Relaxed surfaces of Ba2Zn3Si (Fmmm)

Miller indices refer to the conventional cell with roughly a = 9.1 Å, b = 9.6 Å, c = 15.6 Å. A slab's termination, or an adsorbate's site, needn't be the most stable one. Unless it was free, the lattice is the bulk crystal's, which may come from another functional.

A (111) slab (8 Ba, 4 Si and 12 Zn atoms), relaxed in RPBE:
24
Lattice="6.6784 0 0 -3.1905 8.591 0 0 0 25.9513" pbc="T T F"
Zn 0.15 2.518 8.125
Ba 3.437 3.634 8.349
Zn -1.445 6.679 8.265
Ba 1.821 7.954 8.269
Zn 1.701 0.576 8.81
Si 0.136 4.881 8.801
Si 3.18 1.117 10.797
Zn 1.583 5.449 10.775
Ba -0.139 2.356 11.498
Ba -1.899 6.591 11.626
Zn 1.529 7.948 11.815
Zn 3.226 3.456 11.854
Zn 4.852 4.052 14.136
Zn 3.155 8.545 14.097
Ba 1.601 5.41 14.325
Ba 3.032 1.054 14.453
Si -0.287 2.292 15.154
Zn -1.88 6.551 15.177
Zn 1.192 2.834 17.141
Si -0.433 7.119 17.15
Ba 2.944 8.367 17.602
Ba 4.56 4.047 17.682
Zn 1.148 5.321 17.686
Zn 2.743 0.892 17.826

A (111) slab with N added as an adsorbate (8 Ba, 1 N, 4 Si and 12 Zn atoms), relaxed in RPBE with the first 16 atoms held:
25
Lattice="6.6784 0 0 -3.1905 8.591 0 0 0 25.9513" pbc="T T F"
Zn 0.15 2.518 6.875
Zn -1.445 6.679 7.015
Ba 1.821 7.954 7.019
Ba 3.437 3.634 7.099
Zn 1.701 0.576 7.56
Si 0.136 4.881 7.551
Si 3.18 1.117 9.547
Zn 1.583 5.449 9.525
Ba -0.139 2.356 10.248
Ba -1.899 6.591 10.376
Zn 3.226 3.456 10.604
Zn 1.529 7.948 10.565
Zn 3.155 8.545 12.847
Zn 4.852 4.052 12.886
Ba 1.601 5.41 13.075
Ba 3.032 1.054 13.203
Si -0.27 2.283 13.847
Zn -1.947 6.552 13.912
Zn 1.24 2.873 15.754
N -1.931 6.639 16.005
Si -0.264 7.2 16.026
Ba 2.883 8.321 16.413
Ba 4.606 4.156 16.502
Zn 1.169 5.218 16.648
Zn 2.69 1.037 16.728

A (111) slab with N added as an adsorbate (8 Ba, 1 N, 4 Si and 12 Zn atoms), relaxed in RPBE with the first 16 atoms held:
25
Lattice="6.6784 0 0 -3.1905 8.591 0 0 0 25.9513" pbc="T T F"
Zn 0.15 2.518 6.875
Zn -1.445 6.679 7.015
Ba 1.821 7.954 7.019
Ba 3.437 3.634 7.099
Zn 1.701 0.576 7.56
Si 0.136 4.881 7.551
Si 3.18 1.117 9.547
Zn 1.583 5.449 9.525
Ba -0.139 2.356 10.248
Ba -1.899 6.591 10.376
Zn 3.226 3.456 10.604
Zn 1.529 7.948 10.565
Zn 3.155 8.545 12.847
Zn 4.852 4.052 12.886
Ba 1.601 5.41 13.075
Ba 3.032 1.054 13.203
Si -0.483 2.223 13.926
Zn -1.876 6.6 13.893
Zn 1.171 2.928 15.654
N 2.101 4.669 15.658
Si -0.914 7.303 16.155
Zn 0.727 5.726 16.313
Ba 2.751 8.5 16.307
Ba 4.333 4.14 16.5
Zn 2.606 1.044 16.765
